Relaxed surfaces of Pt2AlGa2 (P-3m1)

Miller indices refer to the conventional cell with roughly a = 4.2 Å, c = 5.2 Å. A slab's termination, or an adsorbate's site, needn't be the most stable one. Unless it was free, the lattice is the bulk crystal's, which may come from another functional.

A (11-20) slab with O added as an adsorbate (4 Al, 8 Ga, 1 O and 8 Pt atoms), relaxed in RPBE with the first 10 atoms held:
21
Lattice="5.2692 0 0 0 7.4832 0 0 0 20.7007" pbc="T T F"
Ga 1.868 2.557 5.712
Ga 3.401 4.927 5.712
Pt 4.48 2.434 5.889
Pt 0.789 5.049 5.889
Al 0 0 5.952
Ga 3.383 1.263 7.933
Al 0 3.742 7.944
Ga 1.886 6.221 7.933
Pt 0.878 1.221 8.151
Pt 4.391 6.262 8.151
Pt 0.865 4.953 10.064
Al 5.25 0.019 10.193
Ga 1.939 2.466 10.183
Pt 4.448 2.572 10.163
Ga 3.375 5.014 10.312
Pt 4.382 6.378 12.196
Pt 0.889 1.21 12.257
Al 0.457 3.695 12.322
Ga 3.44 1.265 12.412
Ga 1.862 6.252 12.585
O 1.118 4.779 13.514

A (11-20) slab with CO added as an adsorbate (4 Al, 1 C, 8 Ga, 1 O and 8 Pt atoms), relaxed in RPBE with the first 10 atoms held:
22
Lattice="5.2692 0 0 0 7.4832 0 0 0 20.7007" pbc="T T F"
Ga 1.868 2.557 5.712
Ga 3.401 4.927 5.712
Pt 4.48 2.434 5.889
Pt 0.789 5.049 5.889
Al 0 0 5.952
Ga 3.383 1.263 7.933
Al 0 3.742 7.944
Ga 1.886 6.221 7.933
Pt 0.878 1.221 8.151
Pt 4.391 6.262 8.151
Pt 4.4 2.513 10.04
Pt 0.834 5.014 10.165
Ga 3.386 4.956 10.215
Ga 1.894 2.428 10.255
Al 5.201 7.48 10.279
Al 0.043 3.622 12.208
Ga 1.991 6.341 12.239
Pt 0.835 1.245 12.33
Ga 3.451 1.294 12.602
Pt 4.622 6.025 12.603
C 4.492 5.842 14.493
O 4.373 5.751 15.642

A (11-20) slab with CO added as an adsorbate (4 Al, 1 C, 8 Ga, 1 O and 8 Pt atoms), relaxed in RPBE with the first 10 atoms held:
22
Lattice="5.2692 0 0 0 7.4832 0 0 0 20.7007" pbc="T T F"
Ga 1.868 2.557 5.712
Ga 3.401 4.927 5.712
Pt 4.48 2.434 5.889
Pt 0.789 5.049 5.889
Al 0 0 5.952
Ga 3.383 1.263 7.933
Al 0 3.742 7.944
Ga 1.886 6.221 7.933
Pt 0.878 1.221 8.151
Pt 4.391 6.262 8.151
Pt 4.402 2.481 10.141
Pt 0.866 5 10.14
Ga 1.842 2.523 10.171
Ga 3.427 4.96 10.17
Al 0.002 7.482 10.272
Al 5.268 3.739 12.339
Ga 3.176 1.407 12.37
Ga 2.092 6.058 12.375
Pt 0.59 1.312 12.494
Pt 4.679 6.166 12.496
C 0.007 7.478 14.04
O 0.012 7.478 15.216

A (11-20) slab (4 Al, 8 Ga and 8 Pt atoms), relaxed in RPBE with the first 10 atoms held:
20
Lattice="5.2692 0 0 0 7.4832 0 0 0 20.7007" pbc="T T F"
Ga 1.868 2.557 5.712
Ga 3.401 4.927 5.712
Pt 4.48 2.434 5.889
Pt 0.789 5.049 5.889
Al 0 0 5.952
Ga 3.383 1.263 7.933
Al 0 3.742 7.944
Ga 1.886 6.221 7.933
Pt 0.878 1.221 8.151
Pt 4.391 6.262 8.151
Pt 4.401 2.529 10.057
Pt 0.872 4.963 10.056
Al 0.001 0 10.253
Ga 1.896 2.484 10.273
Ga 3.374 5.006 10.271
Pt 0.794 1.3 12.311
Al 5.254 3.739 12.254
Pt 4.481 6.182 12.316
Ga 3.403 1.188 12.482
Ga 1.872 6.297 12.494
